Relaxed structures: Be3Pt on amorphous HfO2

The learned potential PET-MAD made the oxide and the electrode by melting and quenching. DFT then relaxed the atoms toward forces of 0.1 eV/Å.

A periodic stack of oxide and electrode (Be92Hf42O84Pt31), relaxed in r2SCAN:
249
Lattice="10.5 0 0 0 10.5 0 0 0 26.5602" pbc="T T T"
Hf 1.046 3.702 0.049
Hf 7.306 3.654 0.01
Hf 1.382 0.216 0.163
O 8.658 0.215 0.215
O 7.245 8.6 0.205
O 0.655 8.837 0.279
O 3.03 7.252 0.516
Hf 4.556 5.618 0.552
O 6.676 5.374 0.717
O 9.324 7.263 0.931
O 5.553 0.783 1.002
Hf 3.964 2.455 0.98
Hf 0.988 7.068 1.235
Hf 7.425 7.053 1.642
O 2.761 10.204 1.62
O 7.505 2.568 1.666
O 2.145 2.965 1.726
Hf 4.338 8.933 1.743
O 10.262 3.54 1.772
O 5.299 7.149 1.766
Hf 9.377 1.627 1.855
O 4.481 4.264 1.973
O 0.528 0.513 2.062
O 1.19 5.793 2.816
O 8.17 0.302 2.967
Hf 6.318 1.179 2.952
O 4.438 2.023 2.971
O 0.474 8.188 3.055
O 3.062 8.165 3.243
O 7.405 8.139 3.276
O 5.231 9.857 3.27
Hf 1.05 3.66 3.432
O 7.917 5.649 3.369
Hf 1.561 9.878 3.447
O 9.586 2.404 3.849
Hf 4.642 3.802 3.994
O 6.591 2.995 4.239
O 2.818 4.549 4.24
O 5.181 5.791 4.354
Hf 3.262 6.589 4.436
Hf 0.028 6.718 4.428
Hf 8.372 4.013 4.519
Hf 8.277 9.529 4.62
O 10.381 10.245 4.553
O 10.251 4.755 4.687
O 1.454 2.239 4.891
Hf 6.937 6.791 4.925
O 6.499 0.581 4.989
O 2.876 10.437 4.953
O 8.971 7.62 5.212
Hf 4.816 9.663 5.297
O 1.605 6.688 5.631
O 6.591 8.649 5.587
Hf 10.123 1.385 5.702
O 4.415 2.885 5.823
O 4.125 7.765 5.812
O 7.505 5.162 6.01
O 8.488 2.686 6.229
Hf 6.26 2.067 6.369
O 8.73 10.441 6.394
Hf 2.77 1.627 6.462
O 4.672 0.6 6.733
O 0.931 0.982 7.122
Be 1.746 6.208 7.18
Be 4.181 7.479 7.375
Be 7.098 5.29 7.551
Be 8.605 2.93 7.8
Be 8.166 10.207 7.777
Be 4.88 0.745 8.304
Be 3.4 3.909 8.253
Pt 1.164 4.123 8.255
Pt 6.229 7.694 8.488
Be 0.81 1.603 8.583
Pt 2.304 7.841 8.683
Pt 7.082 1.502 8.865
Pt 5.171 5.107 8.929
Be 0.544 6.379 8.925
Be 4.261 9.153 8.918
Be 9.317 4.823 8.976
Be 6.402 9.833 9.104
Be 5.244 2.849 9.273
Be 7.322 3.875 9.262
Pt 3.055 1.84 9.368
Be 2.607 5.592 9.494
Be 4.274 7.149 9.532
Be 2.156 10.083 9.475
Be 7.374 6.035 9.56
Be 8.079 8.621 9.668
Pt 10.445 8.966 9.695
Be 8.996 0.269 9.821
Pt 9.54 2.617 9.935
Be 9.409 6.931 10.149
Be 4.794 0.182 10.297
Be 1.393 3.257 10.358
Be 3.813 3.902 10.624
Be 0.728 0.995 10.724
Be 1.478 7.199 10.796
Be 5.77 8.359 10.895
Pt 0.229 5.163 11.009
Be 6.039 4.601 11.094
Be 7.479 2.396 11.197
Be 8.393 4.635 11.215
Pt 3.364 8.882 11.184
Pt 7.154 10.348 11.402
Be 3.039 0.611 11.494
Pt 5.153 2.136 11.528
Pt 4.258 6.146 11.513
Be 1.059 9.36 11.646
Pt 7.705 7.003 11.68
Be 9.107 8.95 11.658
Be 9.197 0.95 11.886
Be 10.48 2.811 12.14
Be 2.313 5.071 12.081
Pt 2.326 2.504 12.358
Be 5.047 10.237 12.411
Be 10.179 6.882 12.571
Be 4.467 4.109 12.748
Be 2.248 7.729 12.883
Be 6.606 8.638 13.03
Be 0.592 0.713 13.121
Pt 6.966 3.731 13.092
Be 4.45 7.955 13.068
Be 6.652 1.335 13.21
Be 6.005 6.093 13.226
Be 0.192 4.79 13.296
Be 8.278 5.551 13.342
Be 3.14 9.887 13.424
Be 10.384 8.975 13.471
Be 8.27 10.099 13.527
Be 8.722 1.922 13.882
Be 8.457 7.635 13.852
Pt 4.476 1.289 14.145
Pt 3.328 5.879 14.174
Be 2.941 3.453 14.359
Be 2.206 1.255 14.502
Pt 0.464 2.894 14.512
Be 8.711 3.995 14.725
Be 1.441 9.608 14.74
Be 5.123 9.576 14.702
Be 1.279 7.28 14.762
Be 5.239 4.653 14.91
Be 3.165 8.267 14.941
Pt 9.853 6.112 15.048
Pt 9.901 0.19 15.173
Be 6.843 2.752 15.21
Be 1.454 4.996 15.177
Be 5.22 7.225 15.152
Pt 7.207 8.779 15.318
Be 7.364 0.575 15.38
Pt 7.085 5.856 15.538
Be 9.949 8.442 15.56
Be 8.912 2.223 15.989
Be 3.438 10.393 15.968
Be 5.261 1.526 16.239
Be 3.419 4.607 16.253
Be 10.168 3.936 16.437
Be 2.78 6.645 16.392
Pt 3.059 2.258 16.454
Be 1.331 0.531 16.567
Be 1.921 8.785 16.668
Be 7.908 4.101 16.907
Be 8.65 7.253 16.861
Pt 4.335 8.38 17.025
Pt 5.538 3.789 17.148
Be 5.22 6.056 17.144
Be 0.463 7.059 17.091
Be 8.184 9.81 17.137
Be 6.573 7.781 17.236
Be 5.907 10.03 17.203
Be 9.748 0.899 17.401
Pt 1.385 5.093 17.607
Pt 7.135 1.477 17.721
Pt 10.287 9.187 17.79
Pt 0.938 2.305 18.022
Be 9.17 2.822 18.04
Be 9.531 5.223 18.097
Be 4.623 1.904 18.257
Be 3.474 4.154 18.334
Be 2.583 7.606 18.307
Pt 7.356 6.052 18.602
Be 0.908 0.281 18.82
Be 7.141 3.608 18.945
Be 8.545 8.064 18.868
Be 5.375 7.556 18.995
Be 8.649 0.52 19.201
O 4.339 1.558 19.793
Be 10.45 3.349 19.782
O 2.276 7.466 19.792
O 3.655 4.584 19.892
Hf 1.825 5.519 20.19
O 1.566 10.417 20.196
Hf 6.282 1.196 20.402
O 6.628 3.3 20.439
O 8.81 8.336 20.409
Hf 0.602 8.58 20.42
Hf 5.465 5.238 20.459
O 4.931 7.291 20.496
Hf 2.458 1.598 20.595
O 1.306 3.358 20.641
O 8.29 0.526 20.708
O 9.439 3.721 20.937
O 0.157 6.571 20.935
Hf 8.653 6.391 21.04
O 6.092 9.828 21.363
Hf 4.269 8.827 21.685
O 7.053 5.321 21.845
O 3.669 0.348 22.056
O 2.241 8.554 22.094
Hf 8.072 9.495 22.124
Hf 7.889 3.466 22.21
O 1.933 5.02 22.312
O 10.18 9.284 22.255
O 6.56 1.923 22.478
Hf 0.478 3.546 22.547
O 7.6 7.581 22.52
O 1.6 1.776 22.627
O 4.656 5.356 22.657
O 9.425 5.057 22.983
O 9.334 2.327 23.254
O 4.933 8.12 23.421
Hf 6.333 6.267 23.591
Hf 0.979 8.678 23.674
O 3.769 2.978 23.771
Hf 3.058 1.041 23.853
Hf 3.036 5.012 23.964
O 6.9 4.141 24.062
Hf 5.67 2.542 24.174
O 2.208 6.948 24.306
O 8.005 10.009 24.278
O 1.071 3.981 24.491
O 5.038 0.649 24.581
O 10.047 7.607 24.6
O 2.53 9.675 24.718
Hf 9.209 1.284 24.936
Hf 9.565 5.618 24.879
O 0.09 10.268 24.874
O 7.771 6.377 25.025
O 4.782 6.173 25.128
Hf 3.732 7.999 25.091
O 7.255 1.819 25.417
O 9.139 3.816 25.809
O 2.741 1.579 25.999
Hf 6.441 10.379 25.959
Hf 9.179 8.78 26.057
O 5.304 3.327 26.185
O 2.981 4.476 26.244
O 4.809 9.138 26.32
O 0.084 1.815 26.423
O 0.509 5.647 26.489

A periodic stack of oxide and electrode (Be92Hf42O84Pt31), relaxed in r2SCAN:
249
Lattice="10.5 0 0 0 10.5 0 0 0 26.3047" pbc="T T T"
Hf 5.679 1.482 -0.001
Hf 0.511 1.47 0.07
Hf 8.839 8.909 0.105
O 2.052 0.101 0.332
Hf 5.769 6.451 0.304
O 7.052 8.272 0.833
O 4.567 10.265 0.815
O 10.039 7.512 0.926
O 2.067 7.747 0.932
O 1.715 5.217 1.097
O 2.038 2.654 1.174
O 7.277 5.444 1.257
O 6.969 0.608 1.358
O 4.343 4.956 1.485
O 4.55 7.665 1.53
O 4.574 2.257 1.585
O 9.639 4.634 1.558
O 10.246 1.951 1.897
O 9.374 9.797 1.871
Hf 2.99 0.856 2.148
Hf 3.053 6.423 2.304
Hf 5.973 9.439 2.322
Hf 0.742 3.762 2.427
Hf 8.467 1.155 2.636
Hf 0.203 8.389 2.695
O 7.368 2.963 2.798
Hf 5.466 3.635 2.804
O 1.542 10.048 2.929
Hf 8.299 5.251 3.169
O 4.425 10.433 3.354
O 6.199 5.344 3.465
O 9.601 6.833 3.496
O 1.697 7.286 3.547
O 2.1 4.62 3.73
O 7.394 10.322 3.727
O 2.1 1.903 3.781
O 9.689 3.943 4.019
O 5.748 8.32 4.06
O 3.902 6.387 4.207
O 9.48 1.229 4.548
O 4.619 3.15 4.502
O 10.172 9.133 4.62
Hf 1.075 0.145 4.833
O 7.768 6.288 4.943
Hf 5.717 6.463 5.128
Hf 2.078 6.158 5.242
Hf 4.658 9.618 5.287
Hf 2.619 3.182 5.368
O 2.718 9.868 5.522
Hf 9.26 7.438 5.578
Hf 8.01 0.174 5.732
Hf 9.76 2.949 5.827
O 5.941 0.53 5.928
O 0.882 4.482 5.945
O 1.096 1.898 6.069
O 7.731 2.404 6.098
O 6.083 4.715 6.286
O 0.858 7.305 6.346
O 7.87 8.723 6.27
Hf 5.686 2.678 6.376
O 3.32 5.109 6.478
O 4.87 7.896 6.493
O 3.76 2.122 6.617
Be 0.538 4.705 7.445
Be 7.032 5.002 7.444
Be 0.986 1.551 7.631
Be 7.894 2.359 7.769
Be 0.352 7.197 7.808
Be 7.827 8.219 7.816
Be 3.223 5.059 8.024
Be 4.965 7.852 8.027
Pt 9.407 0.586 8.094
Pt 8.869 6.144 8.072
Be 3.681 2.04 8.156
Pt 9.642 3.484 8.666
Be 0.526 9.63 8.746
Be 7.026 0.37 8.772
Pt 1.889 3.431 9.013
Pt 5.961 2.46 9.106
Be 6.673 6.499 9.133
Pt 2.356 0.558 9.306
Be 7.596 4.239 9.405
Be 5.465 4.683 9.419
Be 4.842 0.416 9.48
Be 0.691 5.45 9.522
Pt 6.311 8.841 9.574
Be 8.585 9.536 9.647
Be 0.278 1.708 9.689
Be 8.448 1.857 9.801
Be 3.87 9.005 9.83
Pt 4.398 6.629 9.916
Pt 10.48 7.785 9.975
Be 3.011 4.914 10.202
Be 3.49 2.41 10.326
Be 9.185 5.455 10.312
Be 8.092 7.491 10.374
Be 2.065 7.048 10.716
Be 1.798 9.316 10.657
Be 0.221 3.593 10.848
Be 10.223 10.365 10.778
Be 3.427 0.254 11.338
Pt 7.29 0.652 11.271
Be 5.274 1.602 11.394
Pt 7.043 5.54 11.384
Be 7.127 3.009 11.539
Pt 4.746 3.923 11.531
Be 5.344 9.82 11.532
Be 5.867 7.627 11.692
Pt 1.354 1.495 11.798
Be 9.454 1.875 11.85
Be 2.244 3.7 11.96
Be 8.993 4.269 12.101
Pt 0.564 5.62 12.087
Pt 3.447 8.342 12.109
Pt 8.937 8.903 12.132
Be 8.979 6.549 12.247
Be 0.609 8.229 12.215
Be 3.186 5.782 12.283
Be 3.594 1.996 12.627
Be 0.019 10.447 12.945
Be 2.199 10.125 13.026
Be 0.223 3.258 13.059
Be 5.352 5.613 13.189
Be 8.403 0.514 13.267
Be 5.848 3.248 13.462
Be 7.177 7.066 13.537
Be 1.793 7.153 13.537
Pt 6.652 9.405 13.521
Be 4.441 10.242 13.545
Be 7.449 4.89 13.631
Be 3.728 4.006 13.684
Pt 8.32 2.79 13.777
Be 5.081 7.809 13.928
Be 6.433 1.163 13.984
Be 2.06 2.318 14.046
Be 1.665 4.866 13.964
Be 10.027 7.368 14.08
Be 9.68 4.978 14.178
Pt 3.534 6.249 14.64
Be 3.105 8.601 14.624
Be 8.983 9.485 14.613
Be 10.177 1.274 14.707
Pt 4.372 1.978 14.802
Pt 0.884 9.422 14.758
Be 5.112 4.425 15.334
Be 3.13 0.032 15.444
Pt 0.571 3.423 15.392
Be 8.027 6.095 15.37
Be 6.669 2.859 15.457
Be 7.135 8.278 15.522
Be 5.157 9.392 15.458
Be 8.114 1.124 15.636
Be 1.507 7.424 15.82
Be 5.843 6.511 15.914
Be 1.417 1.211 16.12
Be 2.982 3.295 16.09
Be 8.812 3.795 16.055
Be 1.877 5.25 16.206
Be 9.755 8.137 16.187
Pt 10.089 5.94 16.356
Pt 6.053 0.767 16.574
Be 3.984 7.658 16.598
Pt 8.23 9.657 16.985
Be 10.453 10.059 16.99
Be 5.072 2.914 17.083
Pt 9.813 1.71 17.187
Pt 6.874 4.629 17.18
Pt 4.033 5.236 17.22
Be 7.611 2.361 17.414
Be 7.598 7.012 17.401
Pt 2.057 9.111 17.385
Be 4.207 9.643 17.439
Pt 3.349 1.334 17.531
Be 1.311 2.898 17.509
Be 6.019 8.639 17.471
Be 0.738 7.199 17.992
Be 8.973 5.205 18.315
Be 9.238 8.006 18.288
Be 1.222 0.929 18.373
Be 5.519 6.425 18.363
Pt 1.451 5.036 18.5
Be 2.839 7.004 18.474
Be 5.398 0.421 18.584
Be 3.252 3.481 18.575
Be 6.43 3.781 19.065
Be 0.26 3.308 19.268
O 10.368 7.704 19.334
O 1.274 0.861 20.024
O 8.895 5.237 19.977
O 5.485 6.403 20.049
O 3.202 7.281 20.015
Hf 1.197 9.208 19.962
O 5.257 0.459 20.093
O 3.716 3.312 20.106
Hf 7.473 6.794 20.056
Hf 4.758 8.606 20.226
Hf 3.265 1.341 20.284
O 6.653 3.427 20.474
O 10.22 3.036 20.633
O 6.854 8.642 20.58
Hf 3.597 5.271 20.662
Hf 0.307 6.153 20.765
O 9.943 9.926 20.826
O 3.044 9.741 20.875
O 8.271 1.572 21.199
Hf 6.242 1.62 21.503
Hf 8.486 3.704 21.51
O 8.928 7.388 21.637
Hf 10.42 1.242 21.741
O 1.206 7.883 21.651
O 1.876 5.232 21.83
Hf 8.306 9.359 21.885
O 4.266 1.595 22.221
O 1.738 2.492 22.335
O 4.571 4.811 22.406
O 9.936 5.207 22.428
O 4.528 8.351 22.394
O 6.563 10.393 22.413
O 7.36 5.285 22.478
Hf 2.523 8.807 22.847
O 1.534 0.056 22.97
O 9.637 2.765 23.134
O 9.197 0.2 23.172
O 6.898 2.745 23.165
Hf 0.923 4.079 23.335
Hf 8.666 6.53 23.593
O 7.475 8.253 23.601
Hf 2.918 1.442 23.702
Hf 5.913 4.487 23.725
Hf 5.714 9.214 23.845
O 3.765 10.08 24.323
Hf 8.373 1.542 24.423
O 2.096 7.963 24.672
O 1.981 5.108 24.808
O 9.791 7.834 24.808
O 1.562 2.547 24.902
O 6.657 0.306 24.956
O 9.872 5.305 24.986
O 7.243 5.771 24.999
O 4.167 2.428 25.123
O 5.017 7.938 25.299
O 4.756 5.095 25.364
O 9.504 0.224 25.712
O 9.472 2.709 25.712
O 6.953 2.993 25.802
Hf 0.831 6.728 25.773
Hf 3.102 4.018 26.12
Hf 8.478 4.424 26.219
Hf 3.361 8.901 26.157
